Relaxed surfaces of MnCo2Si2 (P-3m1)

Miller indices refer to the conventional cell with roughly a = 3.9 Å, c = 4.7 Å. A slab's termination, or an adsorbate's site, needn't be the most stable one. Unless it was free, the lattice is the bulk crystal's, which may come from another functional.

A (0001) slab (4 Co, 2 Mn and 4 Si atoms), relaxed in r2SCAN:
10
Lattice="3.8948 0 0 -1.9474 3.373 0 0 0 22.0712" pbc="T T F"
Si 0 2.249 7.267
Co 1.947 1.124 7.934
Mn 0 0 8.607
Co 0 2.249 9.565
Si 1.947 1.124 10.232
Si 0 2.249 11.839
Co 1.947 1.124 12.506
Mn 0 0 13.465
Co 0 2.249 14.137
Si 1.947 1.124 14.804

A (0001) slab with H2O added as an adsorbate (12 Co, 2 H, 6 Mn, 1 O and 12 Si atoms, net moment 0.5 μB), relaxed in r2SCAN with the first 15 atoms held:
33
Lattice="0 6.746 0 -5.8422 3.373 0 0 0 22.0712" pbc="T T F"
Si -3.895 2.249 6.017
Si 0 2.249 6.017
Si -1.947 5.622 6.017
Co -1.947 1.124 6.684
Co -3.895 4.497 6.684
Co 0 4.497 6.684
Mn 0 0 7.356
Mn -1.947 3.373 7.356
Mn -3.895 6.746 7.356
Co -3.895 2.249 8.315
Co 0 2.249 8.315
Co -1.947 5.622 8.315
Si -1.947 1.124 8.982
Si -3.895 4.497 8.982
Si 0 4.497 8.982
Si -3.088 2.712 10.475
Si -5.037 6.089 10.474
Si -1.138 6.089 10.479
Co -1.13 1.597 11.007
Co -3.078 4.969 10.992
Co -5.024 8.342 11.007
Mn -5.035 3.839 12.064
Mn -1.149 3.841 12.072
Mn -3.09 7.203 12.072
Co -3.093 2.714 12.73
Co -5.039 6.083 12.73
Co -1.147 6.083 12.741
Si -1.147 1.591 13.356
Si -3.089 4.962 13.37
Si -5.037 8.33 13.356
O -3.445 4.76 15.44
H -3.565 3.794 15.464
H -4.346 5.128 15.458

A (0001) slab with H2O added as an adsorbate (12 Co, 2 H, 6 Mn, 1 O and 12 Si atoms, net moment 2.9 μB), relaxed in r2SCAN with the first 15 atoms held:
33
Lattice="0 6.746 0 -5.8422 3.373 0 0 0 22.0712" pbc="T T F"
Si -3.895 2.249 6.017
Si 0 2.249 6.017
Si -1.947 5.622 6.017
Co -1.947 1.124 6.684
Co -3.895 4.497 6.684
Co 0 4.497 6.684
Mn 0 0 7.356
Mn -1.947 3.373 7.356
Mn -3.895 6.746 7.356
Co -3.895 2.249 8.315
Co 0 2.249 8.315
Co -1.947 5.622 8.315
Si -1.947 1.124 8.982
Si -3.895 4.497 8.982
Si 0 4.497 8.982
Si -3.718 2.146 10.592
Si -2.095 5.515 10.591
Si -5.824 5.803 10.591
Co -1.735 1.002 11.247
Co -4.068 4.379 11.258
Co -5.827 8.079 11.258
Mn -1.931 3.364 12.13
Mn -3.879 6.736 12.13
Co -3.987 2.302 12.92
Co -5.827 5.495 12.925
Co -1.83 5.672 12.925
Si -2.073 1.197 13.5
Si -3.741 4.568 13.526
Si -5.827 7.701 13.526
Mn -5.816 3.358 14.23
O -0.453 0.261 16.401
H -0.579 1.217 16.457
H -1.344 6.639 16.457

A (0001) slab with NH3 added as an adsorbate (12 Co, 3 H, 6 Mn, 1 N and 12 Si atoms, net moment 0.5 μB), relaxed in r2SCAN with the first 15 atoms held:
34
Lattice="0 6.746 0 -5.8422 3.373 0 0 0 22.0712" pbc="T T F"
Si -3.895 2.249 6.017
Si 0 2.249 6.017
Si -1.947 5.622 6.017
Co -1.947 1.124 6.684
Co -3.895 4.497 6.684
Co 0 4.497 6.684
Mn 0 0 7.356
Mn -1.947 3.373 7.356
Mn -3.895 6.746 7.356
Co -3.895 2.249 8.315
Co 0 2.249 8.315
Co -1.947 5.622 8.315
Si -1.947 1.124 8.982
Si -3.895 4.497 8.982
Si 0 4.497 8.982
Si -3.088 2.711 10.476
Si -5.038 6.089 10.476
Si -1.135 6.091 10.472
Co -1.13 1.596 11.008
Co -3.078 4.969 10.988
Co -5.025 8.342 11.008
Mn -5.03 3.842 12.07
Mn -1.152 3.84 12.071
Mn -3.093 7.201 12.071
Co -3.094 2.71 12.731
Co -5.042 6.084 12.731
Co -1.144 6.086 12.725
Si -1.147 1.587 13.358
Si -3.096 4.959 13.372
Si -5.042 8.332 13.358
N -3.061 4.979 15.362
H -3.886 4.501 15.716
H -2.22 4.504 15.679
H -3.055 5.945 15.678

A (0001) slab with NH3 added as an adsorbate (12 Co, 3 H, 6 Mn, 1 N and 12 Si atoms, net moment 2.9 μB), relaxed in r2SCAN with the first 15 atoms held:
34
Lattice="0 6.746 0 -5.8422 3.373 0 0 0 22.0712" pbc="T T F"
Si -3.895 2.249 6.017
Si 0 2.249 6.017
Si -1.947 5.622 6.017
Co -1.947 1.124 6.684
Co -3.895 4.497 6.684
Co 0 4.497 6.684
Mn 0 0 7.356
Mn -1.947 3.373 7.356
Mn -3.895 6.746 7.356
Co -3.895 2.249 8.315
Co 0 2.249 8.315
Co -1.947 5.622 8.315
Si -1.947 1.124 8.982
Si -3.895 4.497 8.982
Si 0 4.497 8.982
Si -0.005 2.437 10.589
Si -2.116 5.525 10.589
Si -3.735 8.896 10.588
Co -4.093 4.384 11.256
Co -0.005 4.717 11.257
Co -1.76 7.757 11.257
Mn -1.952 3.371 12.128
Mn -3.899 6.744 12.128
Co -0.005 2.13 12.92
Co -1.852 5.677 12.92
Co -4 9.05 12.92
Si -0.005 4.338 13.521
Si -3.763 4.574 13.52
Si -2.088 7.947 13.521
Mn -0.005 6.744 14.222
N -0.006 6.745 16.411
H -0.006 0.95 16.76
H -0.829 6.271 16.763
H -5.026 9.644 16.762

A (0001) slab (12 Co, 6 Mn and 12 Si atoms, net moment 0.5 μB), relaxed in r2SCAN with the first 15 atoms held:
30
Lattice="0 6.746 0 -5.8422 3.373 0 0 0 22.0712" pbc="T T F"
Si -3.895 2.249 6.017
Si 0 2.249 6.017
Si -1.947 5.622 6.017
Co -1.947 1.124 6.684
Co -3.895 4.497 6.684
Co 0 4.497 6.684
Mn 0 0 7.356
Mn -1.947 3.373 7.356
Mn -3.895 6.746 7.356
Co -3.895 2.249 8.315
Co 0 2.249 8.315
Co -1.947 5.622 8.315
Si -1.947 1.124 8.982
Si -3.895 4.497 8.982
Si 0 4.497 8.982
Si -3.085 2.716 10.477
Si -5.032 6.089 10.477
Si -1.137 6.09 10.477
Co -1.126 1.599 11.002
Co -3.073 4.972 11.002
Co -5.021 8.345 11.002
Mn -5.037 3.838 12.061
Mn -1.143 3.837 12.061
Mn -3.09 7.21 12.061
Co -3.093 2.711 12.734
Co -5.041 6.085 12.734
Co -1.146 6.085 12.734
Si -1.147 1.586 13.353
Si -3.094 4.96 13.353
Si -5.042 8.333 13.353
